Relaxed surfaces of Sr6Si2O9Te (Fm-3m)

Miller indices refer to the conventional cell with roughly a = 11.0 Å. A slab's termination, or an adsorbate's site, needn't be the most stable one. Unless it was free, the lattice is the bulk crystal's, which may come from another functional.

A (331) slab (45 O, 10 Si, 30 Sr and 5 Te atoms), relaxed in r2SCAN with the first 31 atoms held:
90
Lattice="7.7724 0 0 3.8862 16.9396 0 0 0 28.0086" pbc="T T F"
Si 3.886 8.024 11.715
Sr 5.59 16.549 11.948
Sr 9.955 16.549 11.948
Te 7.772 5.349 12.346
Sr 6.068 11.09 12.743
Sr 9.476 11.09 12.743
Si 3.886 2.675 12.976
Sr 7.772 2.345 13.054
O 7.772 13.017 13.134
O 2.526 1.738 13.197
O 5.247 1.738 13.197
O 3.886 7.4 13.26
O 0 0 13.607
O 7.772 9.54 13.953
O 6.412 15.201 14.016
O 9.133 15.201 14.016
O 3.886 3.923 14.08
Si 7.772 14.265 14.237
Sr 3.886 14.594 14.159
Sr 2.182 5.85 14.47
Sr 5.59 5.85 14.47
Te 3.886 11.59 14.867
Sr 1.704 0.391 15.265
Sr 6.068 0.391 15.265
Si 7.772 8.916 15.498
Sr 3.886 8.586 15.576
O 7.772 2.318 15.655
O 6.412 7.979 15.719
O 9.133 7.979 15.719
O 7.772 13.641 15.782
O 3.886 6.241 16.128
Sr 10.599 15.643 8.029
Sr 3.687 6.554 8.148
O 8.947 6.241 8.22
O 6.183 6.657 8.299
O 6.766 0.948 8.481
Si 7.669 7.104 8.513
O 3.838 4.404 8.623
O 7.812 11.664 8.557
Sr 4.474 2.146 9.001
O 1.49 2.039 9.082
O 7.903 8.539 9.136
O 3.782 13.987 9.189
Sr 6.109 10.422 9.385
Sr 9.54 10.507 9.416
Si 7.724 1.779 9.511
Te 7.707 16.031 9.459
O 6.947 3.202 9.808
Sr 1.763 4.223 9.797
Sr 5.347 4.913 10.412
Sr 7.732 13.097 10.429
O 3.819 6.877 10.545
Si 3.871 13.322 10.655
O 5.218 12.366 10.81
O 10.298 12.388 10.896
O 7.742 0.967 10.971
O 7.774 10.677 11.167
O 3.87 3.246 11.439
O 5.278 8.926 11.526
O 2.553 9.014 11.57
Sr 7.835 8.39 11.721
O 3.909 14.53 11.816
O 1.323 4.545 16.499
Sr 3.851 3.833 16.582
O 6.375 4.436 16.592
Sr 9.267 11.996 16.626
Si 7.778 3.587 16.724
O 7.74 10.123 16.676
O 3.749 16.238 16.848
Sr 6.036 12.155 17.103
O 10.577 13.781 17.534
Sr 2.03 6.676 17.705
O 5.405 14.364 17.811
Sr 7.751 14.792 17.888
Si 3.897 14.954 17.879
Sr 5.505 6.323 18.031
Te 3.824 0.995 18.154
O 3.859 8.49 18.164
O 7.939 2.978 18.272
Sr 7.088 0.854 18.721
O 3.541 5.028 18.716
Si 3.935 9.911 18.813
O 8.103 12.544 18.775
O 5.312 10.65 18.994
Sr 7.798 10.037 19.13
O 2.604 10.691 19.165
O 11.199 15.434 19.383
Sr 1.842 3.994 19.682
Sr 10.201 13.084 19.767
Te 7.891 6.957 20.334

A (331) slab (45 O, 10 Si, 30 Sr and 5 Te atoms), relaxed in r2SCAN with the first 35 atoms held:
90
Lattice="7.7724 0 0 3.8862 16.9396 0 0 0 27.6109" pbc="T T F"
O 3.886 6.241 11.483
O 3.886 15.781 11.829
O 1.36 4.503 11.892
O 6.412 4.503 11.892
Sr 3.886 3.895 12.035
O 7.772 10.164 11.956
Si 7.772 3.566 12.113
Sr 6.068 12.091 12.346
Sr 9.476 12.091 12.346
Te 3.886 0.892 12.743
Sr 2.182 6.632 13.141
Sr 5.59 6.632 13.141
Si 3.886 15.157 13.374
O 3.886 8.559 13.531
Sr 7.772 14.827 13.451
O 5.247 14.22 13.595
O 10.298 14.22 13.595
O 7.772 2.942 13.658
O 7.772 12.482 14.004
O 3.886 5.082 14.351
O 2.526 10.743 14.414
O 5.247 10.743 14.414
O 3.886 16.405 14.477
Si 3.886 9.807 14.635
Sr 7.772 10.136 14.557
Sr 1.704 1.392 14.867
Sr 6.068 1.392 14.867
Te 7.772 7.132 15.265
Sr 6.068 12.873 15.663
Sr 9.476 12.873 15.663
Si 3.886 4.458 15.896
Sr 7.772 4.129 15.973
O 2.526 3.522 16.116
O 5.247 3.522 16.116
O 7.772 14.8 16.053
Te 7.772 5.299 7.361
Sr 5.971 10.387 8.425
Sr 9.574 10.387 8.425
Sr 3.886 14.579 8.41
Sr 7.772 2.186 8.654
O 3.886 9.168 8.681
O 7.772 12.242 8.818
O 2.511 1.79 8.945
O 5.262 1.79 8.945
O 3.886 16.763 8.896
Si 3.886 2.526 9.042
O 6.386 14.593 9.189
O 9.159 14.593 9.189
O 7.772 9.256 9.399
O 3.886 4.063 9.484
Si 7.772 13.748 9.538
Sr 1.978 5.798 9.86
Sr 5.794 5.798 9.86
Te 3.886 11.967 10.156
Sr 5.69 16.658 10.385
Sr 9.855 16.658 10.385
O 7.772 2.369 11.013
Sr 3.886 8.716 11.014
Si 7.772 8.823 10.976
O 6.407 7.923 11.22
O 9.138 7.923 11.22
O 7.772 13.562 11.231
O 3.886 9.224 16.186
O 7.772 1.768 16.583
O 2.515 0.045 16.845
O 5.257 0.045 16.845
O 7.772 11.463 16.848
Sr 3.886 16.231 16.901
O 3.886 5.69 17
Si 7.772 16.109 17.037
Sr 2.091 8.253 17.515
Sr 5.681 8.253 17.515
Te 3.886 13.172 18.002
Sr 1.661 1.884 18.256
Sr 6.111 1.884 18.256
Si 7.772 11.157 18.485
O 7.772 3.87 18.714
O 7.772 15.662 18.658
O 6.377 10.34 18.824
O 9.168 10.34 18.824
O 7.772 0.345 19.078
Si 7.772 5.423 19.061
O 3.886 8.142 19.064
O 6.389 6.151 19.191
O 9.155 6.151 19.191
Sr 3.886 5.887 19.263
O 7.772 12.662 19.298
Sr 3.886 10.35 19.468
Sr 6.141 14.375 19.651
Sr 9.404 14.375 19.651

A (111) slab (36 O, 8 Si, 24 Sr and 4 Te atoms), relaxed in r2SCAN with the first 30 atoms held:
72
Lattice="7.7724 0 0 0 13.4623 0 0 0 28.0923" pbc="T T F"
Si 0 0 12.46
Si 3.886 6.731 12.46
Sr 1.704 3.504 12.655
Sr 6.068 3.504 12.655
Sr 0 6.455 12.655
Sr 2.182 10.235 12.655
Sr 5.59 10.235 12.655
Sr 3.886 13.186 12.655
O 0 1.571 13.015
O 2.526 5.946 13.015
O 5.247 5.946 13.015
O 3.886 8.302 13.015
O 1.36 12.677 13.015
O 6.412 12.677 13.015
O 0 4.487 14.046
O 3.886 11.219 14.046
O 3.886 0.673 15.077
O 2.526 3.029 15.077
O 5.247 3.029 15.077
O 0 7.404 15.077
O 1.36 9.76 15.077
O 6.412 9.76 15.077
Sr 0 2.52 15.437
Sr 1.704 5.471 15.437
Sr 6.068 5.471 15.437
Sr 3.886 9.251 15.437
Sr 2.182 12.202 15.437
Sr 5.59 12.202 15.437
Si 3.886 2.244 15.633
Si 0 8.975 15.633
O 0 13.422 7.672
Sr 0 11.4 8.507
O 2.496 11.734 8.935
O 5.277 11.734 8.935
Sr 1.598 0.761 9.031
Sr 6.175 0.761 9.031
O 0 2.97 9.019
O 1.408 5.369 8.996
O 6.364 5.369 8.996
O 3.886 9.364 9.034
Sr 3.886 4.757 9.2
Sr 2.189 7.668 9.289
Sr 5.583 7.668 9.289
Si 3.886 11.024 9.447
Si 0 4.53 9.466
Te 3.886 2.2 10.714
O 0 0.013 10.802
O 3.886 6.681 10.766
Te 0 9.079 10.758
O 0 4.599 11.131
O 3.886 11.084 11.12
O 0 4.622 16.972
O 3.886 11.107 16.961
O 3.886 2.231 17.29
Te 3.886 6.627 17.334
O 0 9.025 17.326
Te 0 0.044 17.379
Si 0 4.682 18.645
Si 3.886 11.176 18.626
Sr 1.697 8.038 18.803
Sr 6.075 8.038 18.803
Sr 0 10.949 18.893
Sr 2.289 1.483 19.062
Sr 5.484 1.483 19.062
O 0 6.342 19.058
O 2.478 10.337 19.096
O 5.294 10.337 19.096
O 3.886 12.736 19.074
O 1.39 3.972 19.158
O 6.382 3.972 19.158
Sr 3.886 4.306 19.586
O 3.886 2.284 20.421

A (210) slab (45 O, 10 Si, 30 Sr and 5 Te atoms), relaxed in r2SCAN with the first 34 atoms held:
90
Lattice="10.9919 0 0 -5.4959 12.2893 0 0 0 27.1931" pbc="T T F"
Sr 5.496 4.613 11.538
Si -2.748 11.06 11.689
Si 2.748 11.06 11.689
Sr 0 5.218 11.841
O -1.786 9.77 12.12
O 1.786 9.77 12.12
Sr 5.496 1.38 12.616
O 3.71 3.257 12.857
O 7.282 3.257 12.857
Sr -2.41 7.374 12.918
O 0 7.374 12.918
Sr 2.41 7.374 12.918
Te 5.496 7.374 12.918
O -3.71 11.491 12.98
O 3.71 11.491 12.98
Sr 0 1.078 13.221
O -1.786 4.977 13.717
O 1.786 4.977 13.717
Sr 0 9.529 13.996
Si 2.748 3.687 14.147
Si 8.244 3.687 14.147
Sr 5.496 10.134 14.298
O 1.786 2.396 14.577
O 9.206 2.396 14.577
Sr 0 6.296 15.074
O -1.786 8.172 15.314
O 1.786 8.172 15.314
O 0 0 15.376
Sr 2.41 0 15.376
Te 5.496 0 15.376
Sr 8.582 0 15.376
O 3.71 4.117 15.438
O 7.282 4.117 15.438
Sr 5.496 5.993 15.679
Sr 0 4.714 7.548
Te 0 9.744 7.481
Sr -3.159 9.468 7.978
Sr 3.159 9.468 7.978
O 5.496 9.99 7.987
Sr 5.496 3.647 8.202
O -1.869 5.722 8.174
O 1.869 5.722 8.174
O 3.904 1.897 8.27
O 7.088 1.897 8.27
Sr 5.496 0.347 9.125
O 3.587 7.528 9.153
O 7.405 7.528 9.153
Sr 5.496 11.82 9.377
Si -2.74 6.154 9.459
Si 2.74 6.154 9.459
O 3.764 4.944 9.896
O 7.228 4.944 9.896
Sr 5.496 8.58 10.04
Te 0 2.553 10.156
Sr 3.114 2.488 10.362
Sr 7.878 2.488 10.362
O -3.7 10.616 10.408
O 3.7 10.616 10.408
O 5.496 2.479 10.555
Sr 0 8.451 10.572
O -1.724 6.541 10.728
O 1.724 6.541 10.728
O 3.685 0.072 11.334
O 7.307 0.072 11.334
Sr 0 2.309 16.321
O -3.69 9.911 16.323
O 3.69 9.911 16.323
Si -2.672 8.631 16.623
Si 2.672 8.631 16.623
Sr 5.496 2.86 16.738
O 3.637 7.348 17.124
O 7.354 7.348 17.124
Sr 5.496 11.174 17.583
O 1.605 0.806 17.718
O 9.387 0.806 17.718
Sr 3.075 4.914 17.664
Sr 7.917 4.914 17.664
O 5.496 5.169 17.935
O -1.621 9.002 17.852
O 1.621 9.002 17.852
O 3.532 2.588 18.263
O 7.46 2.588 18.263
Sr 0 10.979 18.288
Si 2.953 1.146 18.482
Si 8.039 1.146 18.482
Te 0 4.743 18.499
Sr 5.496 7.405 18.636
Sr 0 7.79 18.928
O 3.728 0.013 19.206
O 7.264 0.013 19.206
